Relaxed point defects in PtSi2 (Pnnm)

Each is one defect in a periodic cell, named by the atoms that it adds and removes. Nearby atoms may have rearranged, and its site needn't be the most stable one. Unless it was free, the lattice is the bulk crystal's, which may come from another functional.

One Pt vacancy (Pt15Si32), relaxed in r2SCAN:
47
Lattice="-5.6209 -6.0501 5.6412 5.6209 -6.0501 5.6412 5.6209 6.0501 5.6412" pbc="T T T"
Si -0.889 -2.238 2.7
Pt 0 0 2.685
Pt -2.722 -2.987 4.201
Pt 2.75 -3.031 4.219
Si 1.819 -0.755 4.176
Si 3.693 0.675 4.154
Pt 0 -6.05 5.641
Si 0.903 -3.787 5.641
Si -0.882 -2.27 5.641
Si 4.5 -2.198 5.641
Pt 0 0 5.641
Pt 5.621 0 5.641
Si 4.587 2.889 5.641
Si -3.8 -6.747 6.859
Si 3.8 -5.353 6.859
Si 1.909 -6.787 7.038
Si -1.909 -5.313 7.038
Pt -2.722 -2.987 7.082
Pt 2.75 -3.031 7.063
Si 1.819 -0.755 7.106
Si 3.693 0.675 7.129
Si 6.51 -3.812 8.341
Pt 0 -6.05 8.445
Si 4.716 -2.279 8.436
Si 6.526 2.279 8.436
Si -0.905 -8.329 8.487
Si 0.905 -3.771 8.487
Pt 5.621 0 8.479
Si -0.889 -2.238 8.582
Pt 0 0 8.597
Si 1.928 -6.725 9.795
Si 3.802 -5.295 9.817
Pt 8.342 -3.064 9.842
Pt 2.87 -3.019 9.86
Si 7.53 -0.737 9.886
Si 3.711 0.737 9.886
Si 1.821 -0.697 10.065
Si 9.421 0.697 10.065
Si 1.034 -8.94 11.282
Si 1.121 -3.852 11.282
Si 6.503 -3.78 11.282
Si 4.718 -2.263 11.282
Si 3.802 -5.295 12.748
Pt 8.342 -3.064 12.723
Pt 2.87 -3.019 12.704
Si 1.928 -6.725 12.77
Si 6.51 -3.812 14.224

One Si vacancy (Pt16Si31), relaxed in r2SCAN:
47
Lattice="-5.6209 -6.0501 5.6412 5.6209 -6.0501 5.6412 5.6209 6.0501 5.6412" pbc="T T T"
Pt 0.014 -0.002 2.771
Si -0.909 -2.287 2.861
Pt 2.814 -3.054 4.209
Pt -2.751 -3.009 4.22
Si 1.906 -0.724 4.207
Si 3.724 0.774 4.154
Si 0.933 -3.786 5.641
Si -0.881 -2.3 5.641
Si 4.254 -1.845 5.641
Pt 0.046 -0.005 5.641
Pt 5.6 0.074 5.641
Si 4.669 3.722 5.641
Pt 5.554 5.926 5.641
Si -3.708 -6.801 7.038
Si -1.895 -5.289 7.014
Si 1.889 -6.803 7.069
Si 3.723 -5.333 7.066
Pt 2.814 -3.054 7.073
Pt -2.751 -3.009 7.062
Si 1.906 -0.724 7.075
Si 3.724 0.774 7.129
Si 6.571 -3.773 8.31
Si -0.909 -2.287 8.422
Si -0.882 -8.357 8.459
Pt 0.012 -6.061 8.463
Si 0.923 -3.787 8.469
Si 4.739 -2.307 8.465
Pt 0.014 -0.002 8.512
Pt 5.632 -0.011 8.461
Si 6.544 2.263 8.455
Si 1.882 -6.835 9.907
Si 3.736 -5.346 9.888
Pt 2.833 -3.041 9.873
Pt 8.424 -3.022 9.867
Si 1.913 -0.751 9.886
Si 7.509 -0.753 9.854
Si 9.344 0.717 9.857
Si 3.726 0.761 9.909
Si 6.557 -3.774 11.282
Si 0.943 -3.736 11.282
Si 4.719 -2.3 11.282
Pt 5.63 -0.015 11.282
Si 1.882 -6.835 12.658
Si 3.736 -5.346 12.676
Pt 2.833 -3.041 12.692
Pt 8.424 -3.022 12.698
Si 6.571 -3.773 14.255
